Relaxed surfaces of RhPb (P6/mmm)

Miller indices refer to the conventional cell with roughly a = 5.7 Å, c = 4.4 Å. A slab's termination, or an adsorbate's site, needn't be the most stable one. Unless it was free, the lattice is the bulk crystal's, which may come from another functional.

A (0001) slab with O added as an adsorbate (1 O, 6 Pb and 6 Rh atoms), relaxed in RPBE with the first 6 atoms held:
13
Lattice="5.8001 0 0 -2.9 5.023 0 0 0 21.2579" pbc="T T F"
Pb 2.9 1.674 5.907
Pb 0 3.349 5.907
Pb 0 0 8.239
Rh 2.9 0 8.239
Rh -1.45 2.512 8.239
Rh 1.45 2.512 8.239
Pb 2.9 1.675 10.5
Pb 0 3.349 10.511
Rh 2.903 0.054 12.775
Rh 1.498 2.487 12.775
Rh 4.307 2.486 12.776
Pb 0.003 0.002 13.566
O 0.002 3.35 13.814

A (0001) slab with O added as an adsorbate (1 O, 6 Pb and 6 Rh atoms), relaxed in RPBE with the first 6 atoms held:
13
Lattice="5.8001 0 0 -2.9 5.023 0 0 0 21.2579" pbc="T T F"
Pb 0 0 5.691
Rh 2.9 0 6.085
Rh -1.45 2.512 6.085
Rh 1.45 2.512 6.085
Pb 2.9 1.674 8.239
Pb 0 3.349 8.239
Rh 2.83 0.033 10.5
Rh 1.456 2.589 10.5
Rh -1.551 2.686 10.518
Pb -0.087 0.15 10.819
Pb 3.063 1.433 12.883
Pb 0.127 3.086 12.883
O -0.491 0.85 13.013

A (0001) slab with OH added as an adsorbate (1 H, 1 O, 6 Pb and 6 Rh atoms), relaxed in RPBE with the first 6 atoms held:
14
Lattice="5.8001 0 0 -2.9 5.023 0 0 0 21.2579" pbc="T T F"
Pb 0 0 5.691
Rh 2.9 0 6.085
Rh -1.45 2.512 6.085
Rh 1.45 2.512 6.085
Pb 2.9 1.674 8.239
Pb 0 3.349 8.239
Rh 2.947 0.022 10.519
Rh -1.455 2.563 10.519
Rh 1.503 2.603 10.566
Pb 0.042 0.072 10.779
Pb 2.825 1.55 12.854
Pb -0.07 3.222 12.854
O 0.336 0.582 13.149
H 0.037 0.064 13.918

A (0001) slab with OH added as an adsorbate (1 H, 1 O, 6 Pb and 6 Rh atoms), relaxed in RPBE with the first 6 atoms held:
14
Lattice="5.8001 0 0 -2.9 5.023 0 0 0 21.2579" pbc="T T F"
Pb 0 0 5.691
Rh 2.9 0 6.085
Rh -1.45 2.512 6.085
Rh 1.45 2.512 6.085
Pb 2.9 1.674 8.239
Pb 0 3.349 8.239
Rh 2.9 0.017 10.508
Rh -1.476 2.576 10.552
Rh 1.476 2.576 10.552
Pb 0 0.061 10.799
Pb 2.9 1.55 12.839
Pb 0 3.235 12.852
O 0 0.622 13.152
H 0 0.021 13.917

A (0001) slab with OH added as an adsorbate (1 H, 1 O, 6 Pb and 6 Rh atoms), relaxed in RPBE with the first 6 atoms held:
14
Lattice="5.8001 0 0 -2.9 5.023 0 0 0 21.2579" pbc="T T F"
Pb 2.9 1.674 5.907
Pb 0 3.349 5.907
Pb 0 0 8.239
Rh 2.9 0 8.239
Rh -1.45 2.512 8.239
Rh 1.45 2.512 8.239
Pb 2.901 1.674 10.548
Pb -0.045 3.375 10.521
Rh 1.418 2.53 12.634
Rh -1.431 2.483 12.787
Rh 0.034 5.021 12.787
Pb -2.769 4.947 12.964
O 3.69 1.218 14.396
H 2.937 1.653 14.835

A (0001) slab with OH added as an adsorbate (1 H, 1 O, 6 Pb and 6 Rh atoms), relaxed in RPBE with the first 6 atoms held:
14
Lattice="5.8001 0 0 -2.9 5.023 0 0 0 21.2579" pbc="T T F"
Pb 0 0 5.691
Rh 2.9 0 6.085
Rh -1.45 2.512 6.085
Rh 1.45 2.512 6.085
Pb 2.9 1.674 8.239
Pb 0 3.349 8.239
Rh 2.9 0 10.54
Rh -1.45 2.512 10.54
Rh 1.45 2.512 10.54
Pb 0 0 10.811
Pb 2.9 1.674 12.834
Pb 0 3.349 12.834
O 0 0 13.234
H 0 0 14.201

A (0001) slab (6 Pb and 6 Rh atoms), relaxed in RPBE with the first 6 atoms held:
12
Lattice="5.8001 0 0 -2.9 5.023 0 0 0 21.2579" pbc="T T F"
Pb 0 0 5.691
Rh 2.9 0 6.085
Rh -1.45 2.512 6.085
Rh 1.45 2.512 6.085
Pb 2.9 1.674 8.239
Pb 0 3.349 8.239
Rh 4.431 2.368 10.536
Rh 1.53 2.65 10.537
Rh -0.165 5.022 10.536
Pb 2.899 5.021 10.611
Pb 2.9 1.673 12.855
Pb -0.001 3.347 12.855
